Relaxed surfaces of Zn2Ti3O8 (P63mc)

Miller indices refer to the conventional cell with roughly a = 6.0 Å, c = 9.6 Å. A slab's termination, or an adsorbate's site, needn't be the most stable one. Unless it was free, the lattice is the bulk crystal's, which may come from another functional.

A (10-13) slab (64 O, 24 Ti and 16 Zn atoms), relaxed in r2SCAN+rVV10 with the first 45 atoms held:
104
Lattice="5.9068 0 0 2.9534 17.9323 0 0 0 26.6831" pbc="T T F"
O 5.907 2.296 11.394
Ti 2.953 0.278 11.526
O 2.953 2.309 11.505
O 1.632 7.157 11.459
O 4.275 7.157 11.459
O 2.953 16.047 11.505
O 5.907 16.267 11.522
Ti 2.953 8.59 11.922
O 4.39 9.783 12.288
O 7.424 9.783 12.288
O 2.953 5.199 12.643
O 4.275 14.088 12.689
O 7.539 14.088 12.689
O 1.517 0.048 12.754
O 4.39 0.048 12.754
O 5.907 5.112 12.845
Zn 5.907 13.037 12.772
Ti 4.468 16.078 12.816
Ti 7.346 16.078 12.816
Zn 5.907 1.34 13.198
Zn 2.953 3.341 13.213
Ti 1.439 6.345 13.279
Ti 4.468 6.345 13.279
O 5.907 7.535 13.648
Zn 5.907 9.577 13.639
O 2.953 7.627 13.711
O 5.907 15.851 14.041
O 1.321 2.78 14.105
O 4.585 2.78 14.105
O 5.907 11.669 14.151
O 2.953 11.889 14.168
Ti 2.953 13.833 14.173
O 2.953 15.864 14.152
Ti 5.907 4.212 14.568
O 1.436 5.406 14.935
O 4.47 5.406 14.935
O 5.907 0.821 15.289
O 4.585 9.71 15.335
O 7.228 9.71 15.335
Zn 2.953 8.659 15.418
O 4.39 13.602 15.4
O 7.424 13.602 15.4
O 2.953 0.734 15.491
Ti 4.392 11.7 15.462
Ti 7.421 11.7 15.462
O 2.953 14.146 7.283
O 5.907 13.952 7.54
O 5.907 16.452 7.987
Ti 4.407 15.155 8.124
Ti 7.407 15.155 8.124
Zn 2.953 12.428 8.159
O 2.953 16.378 8.403
Zn 2.953 0.33 8.583
O 4.536 11.634 8.762
O 7.277 11.634 8.762
O 2.953 2.326 8.873
O 5.907 2.852 8.868
O 5.907 6.521 8.858
Ti 5.907 12.805 9.087
Ti 5.907 4.849 9.259
O 4.462 14.277 9.641
O 7.352 14.277 9.641
O 1.584 0.504 10.036
O 4.323 0.504 10.036
Ti 1.45 2.498 10.132
Ti 4.457 2.498 10.132
O 5.907 9.597 10.052
Zn 2.953 17.35 10.134
O 1.524 4.459 10.176
O 4.383 4.459 10.176
O 2.953 9.472 10.184
Zn 5.907 7.695 10.424
Ti 4.42 10.687 10.627
Ti 7.394 10.687 10.627
Zn 2.953 5.695 10.743
O 2.953 11.912 10.95
O 5.907 12.024 10.989
Zn 2.953 13.931 11.084
Zn 5.907 15.002 15.869
Ti 1.502 1.886 16.055
Ti 4.405 1.886 16.055
Zn 2.953 16.885 16.079
O 2.953 3.119 16.372
O 5.907 3.259 16.368
Zn 2.953 5.038 16.36
O 5.907 7.499 16.738
O 2.953 11.546 16.727
O 4.632 16.29 16.719
O 7.182 16.29 16.719
O 5.907 11.482 16.763
Ti 5.907 9.615 16.918
O 2.953 7.496 16.963
Ti 5.907 17.625 17.068
O 1.558 0.963 17.564
O 4.349 0.963 17.564
Zn 5.907 4.476 17.784
O 1.612 5.406 17.908
O 4.295 5.406 17.908
Ti 1.336 7.189 17.997
Ti 4.571 7.189 17.997
Zn 2.953 10.148 17.971
O 4.556 9.256 18.164
O 7.257 9.256 18.164
O 5.907 7.143 19.25

A (11-21) slab (64 O, 24 Ti and 16 Zn atoms), relaxed in r2SCAN+rVV10 with the first 40 atoms held:
104
Lattice="10.2309 0 0 5.1154 9.7355 0 0 0 26.694" pbc="T T F"
Zn 6.821 6.052 11.258
O 2.647 2.681 11.571
Zn 13.641 7.051 11.576
O 5.295 7.501 11.719
O 10.231 7.623 11.758
O 7.763 2.586 11.867
Ti 9.4 3.729 12.028
Ti 4.285 3.706 12.1
Ti 8.569 8.585 12.064
O 11.06 4.617 12.308
O 11.889 9.472 12.347
O 5.945 4.592 12.385
O 6.821 9.569 12.378
Zn 8.526 0.736 12.665
Zn 1.705 1.735 12.983
O 7.583 7.1 12.978
O 10.052 2.186 13.126
O 5.115 2.308 13.165
O 12.699 7.006 13.274
Ti 11.062 8.149 13.436
Ti 6.777 3.269 13.472
Ti 5.946 8.126 13.508
O 9.402 9.037 13.716
O 3.457 4.157 13.754
O 8.526 4.253 13.785
O 14.517 9.012 13.792
Zn 11.936 5.156 14.072
O 7.763 1.785 14.386
Zn 8.526 6.155 14.39
O 10.41 6.605 14.534
O 5.115 6.727 14.572
O 2.647 1.69 14.682
Ti 4.285 2.833 14.843
Ti 9.4 2.81 14.915
Ti 13.685 7.689 14.879
O 5.945 3.721 15.123
O 11.06 3.696 15.2
O 6.774 8.576 15.161
O 11.936 8.673 15.192
Zn 8.526 9.576 15.479
O 7.341 8.704 7.276
O 5.221 4.216 7.503
O 9.393 0.612 7.874
Ti 6.056 9.652 8.001
Ti 6.731 4.899 8.173
O 8.387 5.926 8.184
O 3.215 6.035 8.19
Zn 8.545 7.888 8.561
Zn 11.888 6.933 8.728
O 7.766 3.556 8.863
Ti 4.048 4.707 8.915
O 10.416 8.194 8.967
O 2.636 3.425 9.079
O 5.198 8.397 9.088
Ti 9.26 4.75 9.393
Ti 13.727 9.653 9.383
O 1.73 0.613 9.492
O 10.982 5.387 9.462
O 5.841 5.527 9.568
O 6.928 0.702 9.652
Zn 3.377 1.695 9.984
O 12.812 8.072 10.116
Zn 6.736 2.54 10.209
O 4.904 3.011 10.37
O 10.128 3.224 10.36
O 7.627 7.908 10.449
Ti 11.027 9.067 10.535
Ti 11.906 4.099 10.574
Ti 6.014 8.961 10.658
O 4.267 0.174 10.918
O 9.518 0.338 10.902
O 3.326 5.141 10.966
O 8.576 5.165 11.008
Zn 6.856 0.835 15.757
O 12.727 6.222 15.861
O 4.969 1.296 16
O 10.216 1.385 15.996
O 7.706 6.051 16.245
Ti 11.105 7.186 16.213
Ti 1.602 2.488 16.435
Ti 5.926 7.134 16.353
O 8.496 3.251 16.572
O 3.427 3.375 16.624
O 4.295 8.105 16.564
O 9.491 8.264 16.707
Zn 6.7 4.165 16.894
O 5.322 5.625 17.21
O 10.334 5.833 17.213
Zn 3.463 5.289 17.416
O 7.672 0.871 17.459
O 2.688 1.052 17.585
Ti 9.297 1.8 17.585
Ti 4.377 2.023 17.576
Ti 8.579 7.007 17.682
O 10.896 2.833 17.911
O 6.936 7.868 17.913
Zn 13.481 8.882 18.029
O 11.904 7.736 18.053
O 5.663 2.942 18.229
Zn 6.452 9.661 18.272
O 9.818 0.329 18.73
Ti 11.159 6.249 18.82
O 12.549 5.184 18.959
O 9.366 6.71 19.324

A (11-20) slab (64 O, 24 Ti and 16 Zn atoms), relaxed in r2SCAN+rVV10 with the first 40 atoms held:
104
Lattice="9.2767 0 0 0 10.2309 0 0 0 26.8243" pbc="T T F"
O 5.114 0.179 11.935
Zn 0.003 1.705 11.935
Zn 3.594 1.705 11.935
O 7.285 1.705 11.935
O 2.545 3.457 11.935
Ti 6.252 3.454 11.935
O 0.604 5.115 11.935
O 5.243 5.115 11.935
Ti 1.614 6.777 11.935
O 7.183 6.774 11.935
O 2.646 8.526 11.935
Zn 4.642 8.526 11.935
Zn 8.232 8.526 11.935
O 0.476 10.052 11.935
O 5.114 2.468 13.257
O 0.476 7.763 13.257
Ti 6.252 0.831 13.45
Ti 1.614 4.285 13.374
O 7.183 4.286 13.372
O 2.545 5.945 13.372
Ti 6.252 5.946 13.374
Ti 1.614 9.4 13.45
O 2.545 0.829 13.452
O 7.183 9.402 13.452
O 0.476 2.647 13.567
O 5.114 7.583 13.567
O 0.604 0 14.889
O 5.243 0 14.889
Ti 1.614 1.661 14.889
O 7.183 1.659 14.889
O 2.646 3.41 14.889
Zn 4.642 3.41 14.889
Zn 8.232 3.41 14.889
O 0.476 4.936 14.889
O 5.114 5.295 14.889
Zn 0.003 6.821 14.889
Zn 3.594 6.821 14.889
O 7.285 6.821 14.889
O 2.545 8.572 14.889
Ti 6.252 8.569 14.889
O 5.137 2.36 7.298
O 0.499 7.871 7.298
O 2.137 0.788 7.402
O 6.775 9.443 7.402
Ti 6.153 1.006 7.732
Ti 1.515 9.225 7.732
Zn 4.653 3.512 8.782
Zn 0.015 6.719 8.782
Ti 1.897 1.59 9.03
O 7.281 1.757 8.95
O 2.642 8.473 8.95
Ti 6.535 8.641 9.03
O 5.232 0.134 9.1
O 2.721 3.265 9.095
O 0.357 4.844 9.078
O 4.995 5.387 9.078
O 7.359 6.966 9.095
O 0.593 10.097 9.1
Zn 8.338 3.379 9.285
Zn 3.7 6.852 9.285
O 0.554 2.468 10.207
O 5.192 7.763 10.207
O 2.704 0.696 10.387
Ti 1.653 4.273 10.351
Ti 6.291 5.958 10.351
O 7.342 9.534 10.387
Ti 6.172 0.896 10.5
O 7.168 4.307 10.483
O 2.53 5.924 10.483
Ti 1.533 9.335 10.5
O 5.165 2.515 10.572
O 0.527 7.716 10.572
O 2.53 0.809 16.341
O 0.527 2.601 16.252
Ti 1.533 4.22 16.325
Ti 6.172 6.011 16.325
O 5.165 7.63 16.252
O 7.168 9.422 16.341
O 7.342 4.419 16.437
O 2.704 5.812 16.437
Ti 6.291 0.843 16.474
Ti 1.653 9.388 16.474
O 5.192 2.647 16.618
O 0.554 7.584 16.618
Zn 3.7 1.736 17.539
Zn 8.338 8.495 17.539
O 4.995 0.272 17.746
O 7.359 1.85 17.73
O 0.593 4.981 17.724
O 5.232 5.25 17.724
O 2.721 8.38 17.73
O 0.357 9.959 17.746
Ti 6.535 3.526 17.794
Ti 1.897 6.705 17.794
O 2.642 3.358 17.874
O 7.281 6.873 17.874
Zn 0.015 1.603 18.042
Zn 4.653 8.628 18.042
Ti 1.515 4.109 19.092
Ti 6.153 6.121 19.092
O 6.775 4.327 19.423
O 2.137 5.903 19.423
O 0.499 2.756 19.526
O 5.137 7.475 19.526

A (10-12) slab (64 O, 24 Ti and 16 Zn atoms), relaxed in r2SCAN+rVV10 with the first 41 atoms held:
104
Lattice="5.9068 0 0 0 13.8104 0 0 0 28.3379" pbc="T T F"
O 2.953 9.534 11.59
Ti 1.515 4.141 11.754
Ti 4.392 4.141 11.754
O 2.953 5.38 11.887
O 0 5.482 11.931
Zn 0 1.181 12.264
O 1.436 11.671 12.445
O 4.47 11.671 12.445
Zn 2.953 13.024 12.633
Ti 1.439 9.815 12.87
Ti 4.468 9.815 12.87
O 1.632 7.838 13.127
O 4.275 7.838 13.127
O 1.632 0.8 13.247
O 4.275 0.8 13.247
Ti 2.953 2.295 13.428
Zn 0 6.823 13.41
O 1.517 3.537 13.559
O 4.39 3.537 13.559
O 0 9.828 14.116
O 2.953 9.861 14.222
Ti 2.953 7.872 14.632
O 2.953 12.915 14.785
Zn 0 3.592 14.924
O 0 5.744 15.026
O 2.953 5.963 15
O 0 12.868 15
Ti 1.439 0.351 15.19
Ti 4.468 0.351 15.19
O 0 1.59 15.324
O 2.953 1.693 15.368
Zn 2.953 11.202 15.7
O 1.517 7.881 15.881
O 4.39 7.881 15.881
Zn 0 9.234 16.069
Ti 1.515 6.026 16.306
Ti 4.392 6.026 16.306
O 1.321 4.049 16.563
O 4.585 4.049 16.563
O 1.321 10.821 16.684
O 4.585 10.821 16.684
O 2.953 3.432 7.309
O 2.953 6.763 7.838
O 0 9.148 8.035
O 2.953 13.663 7.984
Ti 2.953 1.866 8.052
O 0 6.638 8.126
O 0 13.076 8.119
Ti 1.514 7.916 8.435
Ti 4.393 7.916 8.435
Zn 0 11.02 8.351
O 2.953 9.181 8.493
Zn 2.953 4.907 8.555
O 1.435 1.658 9.026
O 4.472 1.658 9.026
Ti 1.497 13.489 9.296
Ti 4.409 13.489 9.296
Zn 0 2.939 9.383
O 1.333 4.607 9.707
O 4.574 4.607 9.707
O 1.363 11.558 9.68
O 4.544 11.558 9.68
Ti 0 5.976 9.921
Zn 2.953 10.522 9.976
O 1.43 7.381 10.125
O 4.477 7.381 10.125
O 2.953 13.509 10.539
O 0 13.641 10.688
Ti 0 11.718 11.297
O 0 2.906 11.354
O 2.953 2.88 11.5
O 0 9.79 11.528
Zn 2.953 7.374 11.601
Ti 0 12.205 16.85
Zn 2.953 3.078 16.892
O 1.455 13.569 16.95
O 4.452 13.569 16.95
O 2.953 6.047 17.507
O 0 6.106 17.629
Ti 0 4.224 18.178
O 0 9.085 18.212
O 0 2.162 18.333
O 2.953 9 18.378
O 2.953 2.053 18.515
Zn 2.953 13.51 18.46
Ti 1.51 10.287 18.775
Ti 4.397 10.287 18.775
O 2.953 11.553 18.813
O 0 11.685 18.807
O 1.44 4.111 19.325
O 4.466 4.111 19.325
Zn 0 7.434 19.346
Zn 2.953 5.476 19.476
Ti 1.347 2.109 19.626
Ti 4.56 2.109 19.626
O 1.606 0.313 19.894
O 4.301 0.313 19.894
Zn 0 13.21 19.936
O 1.676 6.931 20.068
O 4.23 6.931 20.068
Ti 2.953 8.29 20.131
O 1.57 9.645 20.41
O 4.337 9.645 20.41
O 0 2.29 20.858

A (0001) slab (32 O, 12 Ti and 8 Zn atoms), relaxed in r2SCAN+rVV10 with the first 26 atoms held:
52
Lattice="5.9068 0 0 -2.9534 5.1154 0 0 0 32.2055" pbc="T T F"
Zn 0 3.41 11.988
O 2.953 0.179 12.461
O 1.632 2.468 12.461
O 4.275 2.468 12.461
O 0 0 12.589
Ti 1.439 0.831 13.599
Ti 4.468 0.831 13.599
Ti 2.953 3.454 13.599
O 0 1.659 14.53
O -1.517 4.286 14.53
O 1.517 4.286 14.53
O 2.953 1.705 14.631
Zn 0 3.41 15.579
Zn 2.953 1.705 16.627
O -1.321 2.647 17.1
O 1.321 2.647 17.1
O 0 4.936 17.1
O 0 0 17.228
Ti 0 1.661 18.237
Ti -1.515 4.285 18.237
Ti 1.515 4.285 18.237
O 1.436 0.829 19.168
O 4.47 0.829 19.168
O 2.953 3.457 19.168
O 0 3.41 19.27
Zn 2.953 1.705 20.217
Zn 2.953 1.705 7.706
O 0 0 7.944
O -1.344 2.634 7.887
O 1.344 2.634 7.887
O 0 4.962 7.887
Ti 0 1.679 8.928
Ti -1.499 4.276 8.928
Ti 1.499 4.276 8.928
O 1.423 0.822 9.92
O 4.484 0.822 9.92
O 2.953 3.472 9.92
O 0 3.41 10.012
Zn 2.953 1.705 10.878
Zn 0 3.41 21.185
O 2.953 0.143 21.812
O 1.6 2.486 21.812
O 4.307 2.486 21.812
O 0 0 21.953
Ti 1.466 0.847 22.932
Ti 4.44 0.847 22.932
Ti 2.953 3.422 22.932
O 2.953 1.705 23.901
O 0 1.596 23.961
O -1.572 4.318 23.961
O 1.572 4.318 23.961
Zn 0 3.41 24.315
